Relaxed structures from a DFT study of Cu on Al's site in Al2O3 (R-3c)

They can include metastable forms and reference structures, such as a clean host or a free molecule. Learned potentials proposed many of the starting structures, and made any amorphous part.

A periodic cell (Al75CuO114, charge -1, net moment 1 μB), relaxed in DD-r2SCAN (32.2% exact exchange):
190
Lattice="4.7188 10.8976 -4.2966 7.0782 -9.5354 -4.2966 -11.797 -1.3622 -4.2966" pbc="T T T"
O -0.723 -1.475 -11.82
O 1.64 0.106 -11.821
O -0.921 1.36 -11.818
Al 0 -0.002 -10.993
Al 0.006 -2.727 -10.507
Al -2.365 1.355 -10.505
Al 2.356 1.364 -10.51
O -1.638 -5.338 -9.667
O -3.805 -4.082 -9.666
O 0.911 -4.091 -9.658
O -1.635 -2.835 -9.669
O 3.084 -2.839 -9.661
O -4 -1.255 -9.66
O 0.722 -1.253 -9.669
O 5.43 -1.257 -9.666
O -1.446 -0.003 -9.668
O 3.269 0 -9.67
O -4 1.254 -9.659
O 0.722 1.251 -9.673
O 5.435 1.251 -9.668
O -1.637 2.83 -9.671
O 3.083 2.836 -9.667
O -3.802 4.085 -9.668
O 0.915 4.089 -9.667
O -1.625 5.331 -9.666
Al -4.721 -5.446 -8.833
Al -0.002 -5.45 -8.829
Al -2.36 -1.363 -8.83
Al 2.358 -1.364 -8.83
Al 7.065 -1.371 -8.83
Al -4.718 2.726 -8.83
Al 0.002 2.724 -8.834
Al 4.716 2.725 -8.832
Al -2.342 6.806 -8.832
Al -4.712 -8.173 -8.364
Al -2.359 -4.085 -8.356
Al 2.356 -4.087 -8.351
Al -4.718 0.001 -8.352
Al -0.001 -0.001 -8.362
Al 4.714 0 -8.356
Al 9.417 0.013 -8.356
Al -2.357 4.083 -8.357
Al 2.36 4.09 -8.356
Al -4.714 8.145 -8.363
O -0.913 -9.535 -7.519
O -3.077 -8.276 -7.504
O -5.44 -6.702 -7.52
O -0.724 -6.699 -7.519
O -3.271 -5.445 -7.516
O 1.443 -5.449 -7.516
O -5.439 -4.197 -7.518
O -0.724 -4.195 -7.518
O 3.993 -4.195 -7.519
O -3.081 -2.614 -7.519
O 1.635 -2.615 -7.519
O 6.352 -2.616 -7.519
O -5.627 -1.363 -7.519
O -0.915 -1.363 -7.525
O 3.803 -1.365 -7.524
O 8.518 -1.362 -7.515
O -3.082 -0.109 -7.521
O 1.636 -0.111 -7.529
O 6.343 -0.112 -7.511
O -5.443 1.472 -7.516
O -0.722 1.474 -7.53
O 3.994 1.478 -7.527
O 8.69 1.474 -7.486
O -3.276 2.722 -7.525
O 1.448 2.728 -7.528
O 6.158 2.726 -7.517
O -5.441 3.972 -7.516
O -0.718 3.978 -7.525
O 3.995 3.981 -7.519
O 8.708 3.977 -7.519
O -7.801 5.555 -7.517
O -3.074 5.55 -7.511
O 1.637 5.561 -7.518
O -5.624 6.791 -7.489
O -0.909 6.811 -7.519
O -3.079 8.057 -7.517
Al -7.076 -6.814 -6.684
Al -2.358 -6.809 -6.68
Al 2.355 -6.812 -6.681
Al -4.715 -2.722 -6.679
Al 0 -2.718 -6.677
Al 4.714 -2.724 -6.68
Al 9.438 -2.722 -6.683
Al -7.079 1.362 -6.682
Al -2.355 1.362 -6.685
Al 2.356 1.362 -6.689
Al 7.066 1.362 -6.673
Al -4.714 5.44 -6.674
Al 0.002 5.447 -6.681
Al 4.721 5.452 -6.68
Al -2.364 9.533 -6.684
Al 2.358 -9.542 -6.204
Al 4.721 -5.452 -6.21
Al -4.715 -5.449 -6.21
Al -0.002 -5.444 -6.206
Al -7.08 -1.366 -6.211
Al -2.352 -1.355 -6.202
Al 2.353 -1.355 -6.202
Al 7.077 -1.361 -6.207
Al -9.446 2.722 -6.207
Al -4.719 2.722 -6.208
Al -0.001 2.72 -6.208
Al 4.717 2.726 -6.21
Al -2.363 6.808 -6.208
Al 2.359 6.821 -6.205
Al 7.086 6.821 -6.203
O 3.056 -8.054 -5.366
O 0.904 -6.806 -5.369
O 5.624 -6.813 -5.374
O -1.638 -5.557 -5.37
O 3.079 -5.556 -5.373
O 7.798 -5.534 -5.375
O -8.662 -4.002 -5.374
O -3.993 -3.976 -5.37
O 0.722 -3.977 -5.371
O 5.438 -3.974 -5.37
O -6.154 -2.723 -5.37
O -1.449 -2.73 -5.379
O 3.272 -2.721 -5.371
O -8.706 -1.47 -5.374
O -3.992 -1.471 -5.371
O 0.716 -1.473 -5.379
O 5.444 -1.475 -5.37
O -6.354 0.11 -5.373
O -1.635 0.116 -5.382
O 3.111 0.119 -5.408
O -8.516 1.367 -5.369
O -3.811 1.363 -5.375
O 0.926 1.367 -5.396
O 5.633 1.364 -5.371
O -6.354 2.616 -5.369
O -1.655 2.634 -5.407
O 3.088 2.622 -5.376
O -4 4.196 -5.369
O 0.722 4.195 -5.373
O 5.442 4.192 -5.369
O 3.271 5.45 -5.371
O -1.446 5.451 -5.371
O 0.721 6.695 -5.369
O 5.445 6.682 -5.366
O 3.082 8.281 -5.366
O 0.865 9.508 -5.374
Al 4.699 -8.169 -4.534
Al -2.357 -4.081 -4.53
Al 2.358 -4.084 -4.532
Al -9.436 -0.004 -4.539
Al -4.719 0.001 -4.532
Al 0.012 0.019 -4.475
Al 4.719 -0.002 -4.536
Al -2.359 4.087 -4.536
Al 2.359 4.087 -4.533
Al 4.724 8.167 -4.536
Al 2.352 -6.808 -4.059
Al -4.713 -2.72 -4.055
Al 0.001 -2.713 -4.056
Al 4.717 -2.723 -4.055
Al -7.08 1.362 -4.061
Al -2.362 1.368 -4.072
Al 2.373 1.365 -4.076
Al -0.002 5.445 -4.056
Al 4.72 5.447 -4.059
O 1.526 -0.017 -3.321
O -0.735 1.332 -3.323
O 1.637 -5.341 -3.221
O -0.912 -4.087 -3.223
O 3.811 -4.094 -3.228
O -3.081 -2.831 -3.219
O 1.643 -2.844 -3.227
O -5.45 -1.252 -3.227
O -0.742 -1.266 -3.242
O 4.005 -1.253 -3.223
O -3.287 0.005 -3.229
O -5.45 1.254 -3.222
O 4.01 1.258 -3.232
O -3.093 2.84 -3.229
O 1.646 2.841 -3.229
O -0.917 4.093 -3.222
O 3.808 4.09 -3.221
O 1.637 5.344 -3.225
Al -2.348 -1.34 -2.373
Al 2.337 -1.344 -2.391
Al -0.002 2.695 -2.397
Cu -0.008 -0.006 -1.827
O 1.014 -1.483 -1.037
O -1.8 -0.121 -1.033
O 0.752 1.55 -1.046

A periodic cell (Al75CuO114, charge -2), relaxed in DD-r2SCAN (32.2% exact exchange):
190
Lattice="4.7188 10.8976 -4.2966 7.0782 -9.5354 -4.2966 -11.797 -1.3622 -4.2966" pbc="T T T"
O 1.578 0.038 -11.934
O -0.721 -1.474 -11.814
O -0.937 1.362 -11.829
Al 0.074 0.04 -10.992
Al -0.004 -2.711 -10.509
Al -2.347 1.342 -10.498
Cu 2.359 1.362 -10.021
O -1.64 -5.344 -9.67
O -3.807 -4.087 -9.665
O 0.909 -4.088 -9.671
O 3.086 -2.868 -9.663
O -1.642 -2.848 -9.665
O -4.015 -1.262 -9.662
O 0.72 -1.261 -9.667
O 5.521 -1.293 -9.665
O -1.522 -0.049 -9.665
O -4.001 1.248 -9.668
O 5.45 1.254 -9.667
O -1.668 2.847 -9.663
O -3.816 4.091 -9.666
O 0.907 4.093 -9.667
O -1.636 5.342 -9.671
O 3.413 -0.201 -9.633
O 0.478 1.231 -9.633
O 3.186 3.056 -9.633
Al -4.716 -5.455 -8.83
Al -0.001 -5.449 -8.828
Al -2.381 -1.382 -8.831
Al 2.358 -1.375 -8.842
Al 7.105 -1.37 -8.831
Al -4.718 2.722 -8.832
Al -0.011 2.731 -8.842
Al 4.73 2.73 -8.842
Al -2.36 6.812 -8.828
Al -4.72 -8.174 -8.373
Al 2.36 -4.091 -8.359
Al -4.727 0 -8.356
Al -0.043 0.011 -8.372
Al 4.73 -0.043 -8.372
Al -2.364 4.088 -8.359
Al 2.39 4.118 -8.372
Al -4.718 8.173 -8.373
Al -2.362 -4.1 -8.347
Al 9.449 0.005 -8.347
O -0.823 -9.549 -7.637
O -3.116 -8.198 -7.637
O -5.456 -6.696 -7.53
O -0.712 -6.682 -7.532
O -3.276 -5.45 -7.517
O 1.45 -5.442 -7.519
O -5.445 -4.195 -7.519
O -0.72 -4.184 -7.526
O 3.998 -4.203 -7.518
O -3.089 -2.619 -7.517
O 1.637 -2.62 -7.519
O 6.367 -2.629 -7.504
O -5.636 -1.367 -7.526
O -0.925 -1.364 -7.514
O 3.817 -1.388 -7.476
O 8.531 -1.366 -7.517
O -3.102 -0.114 -7.504
O 1.63 -0.115 -7.53
O 6.361 -0.119 -7.514
O -5.445 1.477 -7.528
O -0.752 1.474 -7.476
O 4.003 1.469 -7.53
O 8.701 1.469 -7.526
O -3.28 2.725 -7.518
O 1.444 2.732 -7.53
O 6.169 2.728 -7.519
O -5.441 3.978 -7.517
O -0.729 3.979 -7.519
O 4.011 4 -7.476
O 8.705 3.977 -7.519
O -7.802 5.556 -7.519
O -3.079 5.551 -7.519
O 1.64 5.569 -7.514
O -5.63 6.796 -7.53
O -0.905 6.801 -7.526
O -3.072 8.043 -7.532
Al -2.362 -6.896 -6.695
Al -7.079 -6.816 -6.682
Al 2.355 -6.809 -6.682
Al -4.728 -2.723 -6.677
Al 0 -2.72 -6.684
Al 4.724 -2.736 -6.672
Al 9.44 -2.733 -6.677
Al -7.088 1.358 -6.683
Al -2.373 1.362 -6.672
Al 2.359 1.362 -6.714
Al 7.073 1.36 -6.684
Al 0.004 5.446 -6.684
Al -4.715 5.451 -6.682
Al 4.725 5.459 -6.672
Al -2.432 9.579 -6.695
Al 2.349 -9.545 -6.212
Al -4.706 -5.453 -6.212
Al -0.024 -5.45 -6.201
Al 4.721 -5.453 -6.21
Al -7.094 -1.352 -6.198
Al -2.364 -1.356 -6.208
Al 2.368 -1.363 -6.217
Al 7.074 -1.369 -6.208
Al -9.44 2.706 -6.198
Al -4.724 2.724 -6.21
Al -0.006 2.717 -6.217
Al 4.714 2.732 -6.217
Al -2.349 6.832 -6.201
Al 2.366 6.811 -6.208
Al 7.079 6.815 -6.21
O 3.084 -8.066 -5.374
O 0.94 -6.791 -5.366
O 5.62 -6.81 -5.378
O 3.091 -5.553 -5.37
O -1.641 -5.469 -5.368
O 7.774 -5.533 -5.421
O -8.71 -3.987 -5.378
O -4.005 -3.966 -5.369
O 0.721 -3.971 -5.372
O 5.438 -3.978 -5.37
O -6.168 -2.72 -5.373
O -1.445 -2.703 -5.366
O 3.271 -2.731 -5.363
O -8.721 -1.484 -5.393
O -3.996 -1.472 -5.368
O 0.726 -1.469 -5.376
O 5.444 -1.479 -5.363
O -6.32 0.12 -5.421
O -1.644 0.11 -5.363
O 3.082 0.111 -5.378
O -8.512 1.363 -5.393
O -3.805 1.365 -5.37
O 0.913 1.361 -5.378
O 5.627 1.364 -5.376
O -6.349 2.624 -5.378
O -1.642 2.619 -5.363
O 3.081 2.614 -5.378
O -3.995 4.186 -5.37
O 0.723 4.191 -5.376
O 5.448 4.198 -5.363
O -1.441 5.446 -5.372
O 3.276 5.454 -5.363
O 0.74 6.689 -5.366
O 5.443 6.699 -5.37
O 3.082 8.282 -5.368
O 0.927 9.537 -5.369
Al 4.719 -8.174 -4.531
Al -2.367 -4.059 -4.534
Al 2.356 -4.087 -4.535
Al -4.726 0 -4.533
Al -0.001 0.002 -4.535
Al 4.716 -0.002 -4.535
Al -2.359 4.088 -4.535
Al 2.362 4.086 -4.535
Al 4.722 8.178 -4.533
Al -9.438 0 -4.373
Al 2.362 -6.809 -4.062
Al 0.003 -2.718 -4.059
Al 4.717 -2.727 -4.055
Al -7.079 1.363 -4.076
Al -2.362 1.364 -4.055
Al 2.359 1.362 -4.072
Al 0.003 5.442 -4.059
Al 4.721 5.449 -4.055
Al -4.73 -2.716 -4.05
O 1.639 -5.334 -3.221
O -0.908 -4.069 -3.207
O 3.806 -4.089 -3.221
O -3.084 -2.827 -3.22
O 1.642 -2.835 -3.231
O 3.994 -1.255 -3.231
O -5.442 -1.25 -3.221
O -0.726 -1.247 -3.229
O -3.271 0.001 -3.222
O 1.443 0 -3.239
O -5.431 1.261 -3.233
O -0.726 1.254 -3.231
O 3.996 1.25 -3.239
O -3.086 2.835 -3.221
O 1.637 2.836 -3.239
O -0.918 4.081 -3.231
O 3.808 4.087 -3.231
O 1.641 5.338 -3.229
Al -2.354 -1.355 -2.38
Al 2.36 -1.353 -2.386
Al 0.007 2.718 -2.386
Al 0.016 0.008 -1.901
O 0.903 -1.399 -1.124
O -1.631 -0.11 -1.077
O 0.716 1.483 -1.096

A periodic cell (Al75CuO114, net moment 2 μB), relaxed in r2SCAN:
190
Lattice="4.7594 10.9914 -4.332 7.1392 -9.6175 -4.332 -11.8986 -1.3739 -4.332" pbc="T T T"
O -0.731 -1.486 -11.911
O 1.649 0.112 -11.915
O -0.921 1.375 -11.914
Al -0.001 -0.001 -11.073
Al 0 -2.749 -10.588
Al -2.379 1.374 -10.588
Al 2.379 1.374 -10.593
O 3.301 0 -9.751
O 0.729 1.262 -9.751
O 3.108 2.859 -9.751
O -1.651 -5.383 -9.745
O -3.839 -4.12 -9.744
O 0.921 -4.123 -9.746
O -1.65 -2.859 -9.746
O 3.107 -2.859 -9.747
O -4.028 -1.263 -9.748
O 0.728 -1.263 -9.749
O 5.487 -1.263 -9.747
O -1.458 0 -9.747
O -4.028 1.263 -9.746
O 5.489 1.262 -9.749
O -1.65 2.86 -9.747
O -3.837 4.121 -9.746
O 0.921 4.122 -9.749
O -1.652 5.385 -9.746
Al -4.762 -5.492 -8.903
Al 0 -5.496 -8.904
Al -2.379 -1.374 -8.905
Al 2.378 -1.372 -8.911
Al 7.138 -1.373 -8.905
Al -4.758 2.748 -8.904
Al 0.001 2.748 -8.911
Al 4.758 2.746 -8.911
Al -2.38 6.869 -8.904
Al -4.759 -8.241 -8.421
Al -2.38 -4.122 -8.421
Al 2.378 -4.123 -8.423
Al -4.757 0.001 -8.42
Al -0.001 0 -8.424
Al 4.759 -0.001 -8.424
Al 9.518 0 -8.421
Al -2.38 4.123 -8.423
Al 2.379 4.122 -8.424
Al -4.763 8.243 -8.421
O -0.923 -9.619 -7.583
O -3.108 -8.355 -7.583
O -5.49 -6.758 -7.579
O -0.729 -6.76 -7.582
O -3.302 -5.494 -7.579
O 1.457 -5.496 -7.581
O -5.49 -4.234 -7.579
O -0.73 -4.235 -7.581
O 4.027 -4.232 -7.58
O -3.106 -2.637 -7.58
O 1.647 -2.639 -7.582
O 6.408 -2.635 -7.58
O -5.668 -1.38 -7.581
O -0.922 -1.374 -7.581
O 3.837 -1.377 -7.585
O 8.596 -1.372 -7.58
O -3.107 -0.111 -7.58
O 1.651 -0.114 -7.589
O 6.409 -0.111 -7.581
O -5.482 1.488 -7.579
O -0.732 1.487 -7.585
O 4.032 1.487 -7.589
O 8.791 1.485 -7.581
O -3.299 2.749 -7.58
O 1.455 2.749 -7.589
O 6.221 2.746 -7.582
O -5.489 4.011 -7.581
O -0.73 4.015 -7.582
O 4.033 4.011 -7.585
O 8.79 4.01 -7.581
O -7.868 5.606 -7.579
O -3.11 5.607 -7.581
O 1.65 5.606 -7.581
O -5.682 6.868 -7.578
O -0.923 6.871 -7.581
O -3.11 8.132 -7.582
Al -7.14 -6.869 -6.74
Al -2.38 -6.87 -6.741
Al 2.38 -6.87 -6.74
Al -4.756 -2.751 -6.738
Al -0.005 -2.751 -6.739
Al 4.759 -2.747 -6.739
Al 9.518 -2.743 -6.738
Al -7.133 1.385 -6.735
Al -2.379 1.373 -6.739
Al 2.379 1.374 -6.745
Al 7.143 1.371 -6.739
Al -4.76 5.495 -6.74
Al 0 5.501 -6.739
Al 4.758 5.495 -6.739
Al -2.38 9.617 -6.741
Al 2.379 -9.617 -6.256
Al -4.761 -5.496 -6.256
Al 0 -5.497 -6.256
Al 4.756 -5.493 -6.256
Al -2.38 -1.374 -6.255
Al 2.37 -1.39 -6.267
Al 7.138 -1.374 -6.255
Al -4.756 2.749 -6.256
Al 4.777 2.747 -6.267
Al -0.009 2.763 -6.267
Al -2.381 6.87 -6.256
Al 2.379 6.869 -6.255
Al 7.137 6.865 -6.256
Al -7.134 -1.375 -6.249
Al -9.522 2.753 -6.249
O 3.139 0.094 -5.459
O 0.891 1.356 -5.459
O 3.108 2.671 -5.459
O 3.109 -8.133 -5.414
O 0.921 -6.871 -5.415
O 5.678 -6.869 -5.415
O -1.651 -5.608 -5.415
O 3.107 -5.608 -5.414
O 7.864 -5.602 -5.405
O -8.79 -4.013 -5.415
O -4.031 -4.012 -5.414
O 0.728 -4.013 -5.414
O 5.486 -4.009 -5.414
O -1.46 -2.75 -5.416
O 3.298 -2.751 -5.416
O -6.217 -2.749 -5.413
O -8.792 -1.486 -5.42
O -4.029 -1.486 -5.412
O 0.727 -1.49 -5.417
O 5.489 -1.485 -5.414
O -6.404 0.112 -5.405
O -1.651 0.11 -5.414
O -8.596 1.373 -5.42
O -3.836 1.374 -5.414
O 5.686 1.374 -5.417
O -6.409 2.638 -5.415
O -1.652 2.64 -5.416
O -4.031 4.234 -5.414
O 0.725 4.237 -5.417
O 5.492 4.232 -5.416
O -1.46 5.497 -5.414
O 3.3 5.496 -5.414
O 0.727 6.76 -5.416
O 5.487 6.756 -5.414
O 3.106 8.353 -5.412
O 0.92 9.618 -5.414
Al 4.759 -8.243 -4.572
Al -2.381 -4.123 -4.573
Al 2.378 -4.124 -4.572
Al -9.519 0 -4.581
Al -4.756 0 -4.571
Al 0 -0.006 -4.567
Al 4.763 0.003 -4.567
Al -2.381 4.123 -4.572
Al 2.374 4.124 -4.567
Al 4.757 8.24 -4.571
Al 2.38 -6.871 -4.091
Al -0.001 -2.751 -4.088
Al -4.76 -2.748 -4.089
Al 4.758 -2.747 -4.09
Al -7.138 1.371 -4.089
Al -2.379 1.374 -4.09
Cu 2.379 1.374 -4.103
Al -0.003 5.498 -4.088
Al 4.758 5.494 -4.09
O 4.03 -1.262 -3.251
O -0.729 1.262 -3.251
O 3.837 4.121 -3.251
O 1.65 -5.388 -3.248
O -0.923 -4.124 -3.248
O 3.837 -4.123 -3.249
O -3.111 -2.862 -3.248
O 1.649 -2.867 -3.247
O -5.488 -1.264 -3.247
O -0.741 -1.272 -3.249
O 1.417 -0.06 -3.238
O -3.302 0 -3.247
O -5.488 1.263 -3.247
O 4.102 1.257 -3.238
O -3.11 2.859 -3.249
O 1.619 2.924 -3.238
O -0.929 4.126 -3.247
O 1.648 5.398 -3.249
Al -2.385 -1.377 -2.406
Al 2.386 -1.385 -2.403
Al -0.013 2.748 -2.403
Al -0.004 -0.005 -1.917
O 0.919 -1.38 -1.073
O -1.653 -0.112 -1.081
O 0.728 1.486 -1.088

A periodic cell (Al75CuO114, charge -1, net moment 1 μB), relaxed in r2SCAN:
190
Lattice="4.7594 10.9914 -4.332 7.1392 -9.6175 -4.332 -11.8986 -1.3739 -4.332" pbc="T T T"
O -0.729 -1.488 -11.918
O 1.654 0.106 -11.919
O -0.929 1.372 -11.916
Al 0 -0.003 -11.088
Al 0.006 -2.751 -10.591
Al -2.386 1.366 -10.59
Al 2.376 1.375 -10.595
O 0.728 1.262 -9.753
O -1.651 2.855 -9.751
O -1.653 -5.385 -9.746
O -3.838 -4.118 -9.745
O 0.918 -4.127 -9.737
O -1.65 -2.86 -9.748
O 3.11 -2.863 -9.74
O -4.035 -1.266 -9.739
O 0.729 -1.264 -9.749
O 5.477 -1.268 -9.745
O -1.459 -0.003 -9.748
O 3.297 0 -9.75
O -4.035 1.265 -9.738
O 5.482 1.262 -9.748
O 3.11 2.861 -9.747
O -3.835 4.12 -9.747
O 0.923 4.124 -9.747
O -1.639 5.376 -9.746
Al -4.762 -5.494 -8.908
Al -0.003 -5.497 -8.903
Al -2.38 -1.375 -8.904
Al 2.378 -1.376 -8.905
Al 7.126 -1.383 -8.905
Al -4.759 2.749 -8.905
Al 0.002 2.747 -8.91
Al 4.756 2.748 -8.907
Al -2.362 6.864 -8.907
Al -4.755 -8.244 -8.43
Al -2.379 -4.121 -8.422
Al 2.376 -4.122 -8.418
Al -4.759 0.001 -8.418
Al -0.001 -0.001 -8.43
Al 4.754 0 -8.423
Al 9.498 0.013 -8.421
Al -2.377 4.118 -8.423
Al 2.38 4.126 -8.423
Al -4.754 8.214 -8.43
O -0.921 -9.618 -7.581
O -3.105 -8.348 -7.567
O -5.487 -6.759 -7.582
O -0.73 -6.756 -7.581
O -3.3 -5.492 -7.578
O 1.455 -5.496 -7.578
O -5.486 -4.233 -7.579
O -0.73 -4.231 -7.579
O 4.027 -4.231 -7.58
O -3.107 -2.636 -7.581
O 1.649 -2.637 -7.581
O 6.407 -2.639 -7.58
O -5.676 -1.374 -7.58
O -0.923 -1.375 -7.587
O 3.836 -1.377 -7.586
O 8.591 -1.373 -7.576
O -3.109 -0.11 -7.583
O 1.65 -0.112 -7.591
O 6.398 -0.113 -7.572
O -5.489 1.485 -7.578
O -0.728 1.487 -7.593
O 4.028 1.491 -7.59
O -3.304 2.746 -7.587
O 6.211 2.75 -7.579
O 1.461 2.752 -7.591
O -5.488 4.006 -7.578
O -0.724 4.013 -7.588
O 4.029 4.015 -7.581
O 8.783 4.012 -7.581
O -7.868 5.603 -7.579
O -3.1 5.598 -7.571
O 1.652 5.61 -7.58
O -0.916 6.87 -7.58
O -3.105 8.126 -7.578
O 8.765 1.486 -7.546
O -5.672 6.849 -7.549
Al -7.137 -6.873 -6.741
Al -2.379 -6.869 -6.738
Al 2.376 -6.871 -6.738
Al -4.755 -2.746 -6.736
Al 0 -2.741 -6.734
Al 4.754 -2.747 -6.737
Al 9.519 -2.746 -6.74
Al -7.14 1.374 -6.739
Al -2.374 1.374 -6.743
Al 2.376 1.374 -6.747
Al 7.127 1.373 -6.73
Al -4.755 5.487 -6.731
Al 0.003 5.494 -6.737
Al 4.762 5.499 -6.737
Al -2.384 9.615 -6.741
Al 2.378 -9.624 -6.253
Al -4.755 -5.496 -6.258
Al -0.002 -5.491 -6.255
Al 4.762 -5.499 -6.26
Al -7.141 -1.379 -6.261
Al -2.372 -1.366 -6.25
Al 2.373 -1.366 -6.25
Al 7.138 -1.373 -6.256
Al -9.528 2.744 -6.256
Al -4.76 2.745 -6.257
Al -0.001 2.744 -6.257
Al 4.758 2.75 -6.259
Al -2.383 6.867 -6.257
Al 2.38 6.881 -6.254
Al 7.147 6.881 -6.251
O 3.138 0.121 -5.454
O -1.67 2.658 -5.453
O 3.082 -8.122 -5.411
O 0.911 -6.864 -5.413
O 5.672 -6.873 -5.419
O -1.652 -5.604 -5.414
O 3.106 -5.604 -5.417
O 7.865 -5.586 -5.418
O -8.736 -4.037 -5.417
O -4.027 -4.01 -5.413
O 0.729 -4.011 -5.415
O 5.485 -4.009 -5.415
O -1.46 -2.751 -5.421
O -6.207 -2.747 -5.414
O 3.3 -2.744 -5.415
O -8.781 -1.483 -5.419
O -4.027 -1.483 -5.415
O 0.722 -1.485 -5.422
O 5.491 -1.488 -5.414
O -6.409 0.11 -5.417
O -1.649 0.116 -5.425
O -8.591 1.377 -5.413
O -3.844 1.374 -5.419
O 0.934 1.38 -5.442
O 5.682 1.376 -5.415
O -6.409 2.638 -5.414
O 3.115 2.646 -5.42
O -4.034 4.232 -5.413
O 0.728 4.232 -5.417
O 5.489 4.228 -5.413
O -1.458 5.498 -5.415
O 3.299 5.497 -5.415
O 5.492 6.74 -5.41
O 0.727 6.753 -5.413
O 3.108 8.354 -5.41
O 0.872 9.59 -5.417
Al 4.74 -8.239 -4.574
Al -2.377 -4.116 -4.569
Al 2.379 -4.12 -4.571
Al -9.516 -0.008 -4.578
Al -4.76 0 -4.571
Al 4.76 -0.002 -4.576
Al -2.38 4.122 -4.575
Al 2.379 4.123 -4.573
Al 4.764 8.239 -4.576
Al 0.013 0.022 -4.509
Al 2.372 -6.867 -4.091
Al -4.753 -2.743 -4.086
Al 0.004 -2.739 -4.089
Al 4.758 -2.746 -4.085
Al -7.142 1.373 -4.092
Al -2.385 1.379 -4.105
Al 2.395 1.379 -4.109
Al -0.002 5.491 -4.087
Al 4.761 5.494 -4.09
O 1.542 -0.016 -3.355
O -0.743 1.346 -3.357
O 3.844 -4.129 -3.254
O 1.658 -2.868 -3.253
O -5.497 -1.263 -3.254
O -0.747 -1.276 -3.268
O -3.315 0.005 -3.255
O 4.045 1.269 -3.259
O -3.12 2.864 -3.256
O 1.66 2.865 -3.255
O 1.651 5.389 -3.251
O 1.651 -5.386 -3.248
O -0.919 -4.122 -3.25
O -3.107 -2.853 -3.244
O 4.039 -1.263 -3.249
O -5.497 1.264 -3.249
O -0.925 4.127 -3.248
O 3.84 4.125 -3.248
Al 2.353 -1.351 -2.412
Al -2.366 -1.348 -2.391
Al -0.004 2.712 -2.421
Cu -0.008 -0.009 -1.836
O 0.759 1.562 -1.058
O 1.027 -1.499 -1.046
O -1.819 -0.122 -1.041
